Relaxed structures: P6/mmm HfB2(11-20) on I4/mmm NbGa3(112)

3 cells of HfB2(11-20) on 2 of NbGa3(112), with [1-100] along [1-10]; the film is strained by −1.5% and −2.1% in the plane and +0.6% along its normal. The learned potential PET-MAD placed the film on the substrate, for up to three pairs of terminations. DFT then relaxed up to 6 Å on each side of the interface, with the rest of the substrate held and the rest of the film rigid, and the same atoms of each slab alone.

The interface (48 B, 36 Ga, 24 Hf and 12 Nb atoms), relaxed in r2SCAN+rVV10:
120
Lattice="0 5.3442 0 -10.2017 0 0 0 0 38.4" pbc="T T F"
Ga -6.988 5.339 6.693
Ga -1.887 5.339 6.693
Ga -9.544 1.387 7.047
Ga -4.443 1.387 7.047
Ga -9.546 3.962 7.053
Ga -4.445 3.962 7.053
Nb -6.966 2.669 7.217
Nb -1.865 2.669 7.217
Ga -8.13 1.311 9.329
Ga -3.029 1.311 9.329
Ga -8.128 4.025 9.332
Ga -3.027 4.025 9.332
Ga -5.509 2.669 9.365
Ga -0.408 2.669 9.365
Nb -5.602 5.342 9.352
Nb -0.501 5.342 9.352
Ga -9.3 0 11.642
Ga -4.199 0 11.642
Ga -6.75 1.336 11.642
Ga -1.649 1.336 11.642
Nb -9.3 2.672 11.642
Nb -4.199 2.672 11.642
Ga -6.75 4.008 11.642
Ga -1.649 4.008 11.642
Ga -5.356 1.34 13.932
Ga -0.254 1.348 13.897
Ga -7.863 2.674 13.921
Ga -2.828 2.677 13.874
Ga -5.356 4.012 13.934
Ga -0.258 4.005 13.894
Nb -7.91 0.003 13.968
Nb -2.8 0.005 13.958
Nb -1.47 2.676 16.072
Ga -9.052 1.319 16.182
Ga -3.935 1.332 16.198
Ga -9.047 4.034 16.154
Ga -3.935 4.026 16.199
Ga -6.46 0.006 16.261
Ga -1.321 0.005 16.337
Nb -6.54 2.679 16.254
Ga -10.088 2.721 18.091
Ga -4.88 2.654 18.416
Ga -2.388 1.371 18.507
Ga -2.391 4.043 18.498
Ga -7.683 1.325 18.57
Ga -7.694 4.087 18.562
Nb -5.098 5.327 18.578
Nb -10.123 0.054 19.044
B -8.389 0.914 20.731
B -1.603 0.921 20.685
Hf -10.064 2.731 20.709
Hf -6.641 2.733 20.723
Hf -3.358 2.731 20.716
B -8.392 4.542 20.737
B -1.602 4.535 20.69
B -5.015 0.91 20.808
B -5.012 4.553 20.814
Hf -10.101 0.058 22.249
B -1.589 1.848 22.232
B -1.589 3.611 22.233
Hf -6.721 0.058 22.276
Hf -3.276 0.059 22.256
B -8.393 1.846 22.257
B -5.002 1.839 22.286
B -8.394 3.613 22.259
B -5.002 3.621 22.289
B -1.59 0.946 23.843
Hf -10.097 2.729 23.85
Hf -3.288 2.73 23.849
B -1.591 4.513 23.843
B -8.405 0.947 23.854
B -4.993 0.947 23.861
Hf -6.704 2.73 23.861
B -8.405 4.512 23.855
B -4.993 4.513 23.862
Hf -10.098 0.058 25.426
Hf -6.693 0.058 25.436
Hf -3.293 0.058 25.434
B -8.398 1.839 25.43
B -4.993 1.839 25.431
B -1.593 1.84 25.424
B -8.398 3.621 25.43
B -4.993 3.621 25.431
B -1.593 3.62 25.424
B -8.394 0.947 27.005
B -4.994 0.947 27.005
B -1.593 0.947 27.005
Hf -10.095 2.73 27.005
Hf -6.694 2.73 27.005
Hf -3.293 2.73 27.005
B -8.394 4.513 27.005
B -4.994 4.513 27.005
B -1.593 4.513 27.005
Hf -10.095 0.059 28.588
Hf -6.695 0.059 28.588
Hf -3.294 0.059 28.588
B -8.393 1.839 28.567
B -4.993 1.839 28.567
B -1.592 1.839 28.567
B -8.394 3.621 28.567
B -4.993 3.621 28.567
B -1.593 3.621 28.567
B -8.393 0.946 30.153
B -4.993 0.946 30.153
B -1.592 0.946 30.153
Hf -10.094 2.73 30.155
Hf -6.693 2.73 30.155
Hf -3.292 2.73 30.155
B -8.395 4.514 30.155
B -4.994 4.514 30.155
B -1.594 4.514 30.155
B -8.393 1.864 31.68
B -4.992 1.864 31.68
B -1.592 1.864 31.68
B -8.395 3.59 31.677
B -4.995 3.59 31.677
B -1.594 3.59 31.677
Hf -10.094 0.058 31.77
Hf -6.693 0.058 31.77
Hf -3.293 0.058 31.77

The strained slab of P6/mmm HfB2(11-20) alone (48 B and 24 Hf atoms), relaxed in r2SCAN+rVV10:
72
Lattice="0 5.3442 0 -10.2017 0 0 0 0 25.6" pbc="T T F"
Hf -10.023 2.779 7.194
Hf -6.622 2.779 7.194
Hf -3.222 2.779 7.194
B -8.323 0.966 7.329
B -4.922 0.966 7.329
B -1.522 0.966 7.329
B -8.323 4.591 7.329
B -4.922 4.59 7.329
B -1.522 4.591 7.329
Hf -10.023 0.107 8.832
Hf -6.623 0.107 8.832
Hf -3.222 0.107 8.832
B -8.323 1.897 8.83
B -4.922 1.897 8.83
B -1.522 1.896 8.83
B -8.323 3.66 8.83
B -4.922 3.661 8.83
B -1.522 3.66 8.83
B -8.323 1.001 10.427
B -4.922 1.001 10.427
B -1.522 1.001 10.427
Hf -10.023 2.778 10.439
Hf -6.623 2.778 10.439
Hf -3.222 2.778 10.439
B -8.323 4.556 10.427
B -4.922 4.556 10.427
B -1.522 4.556 10.427
Hf -10.023 0.106 12.02
Hf -6.623 0.106 12.02
Hf -3.222 0.106 12.02
B -8.323 1.886 12.007
B -4.922 1.886 12.007
B -1.522 1.886 12.007
B -8.323 3.671 12.007
B -4.922 3.671 12.007
B -1.522 3.671 12.007
B -8.323 0.995 13.584
B -4.922 0.995 13.584
B -1.522 0.995 13.584
Hf -10.023 2.779 13.584
Hf -6.623 2.779 13.584
Hf -3.222 2.779 13.584
B -8.323 4.561 13.584
B -4.922 4.561 13.584
B -1.522 4.561 13.584
B -8.322 1.887 15.146
B -4.921 1.887 15.146
B -1.521 1.887 15.146
B -8.322 3.67 15.145
B -4.922 3.67 15.145
B -1.521 3.67 15.145
Hf -10.024 0.108 15.166
Hf -6.623 0.108 15.166
Hf -3.223 0.108 15.166
B -8.322 0.994 16.732
B -4.921 0.994 16.732
B -1.521 0.994 16.732
Hf -10.022 2.778 16.734
Hf -6.622 2.778 16.734
Hf -3.221 2.778 16.734
B -8.323 4.562 16.734
B -4.923 4.562 16.734
B -1.522 4.562 16.734
Hf -10.022 0.106 18.348
Hf -6.622 0.106 18.348
Hf -3.221 0.106 18.348
B -8.322 1.912 18.259
B -4.921 1.912 18.259
B -1.52 1.912 18.259
B -8.324 3.638 18.256
B -4.923 3.638 18.256
B -1.523 3.638 18.256
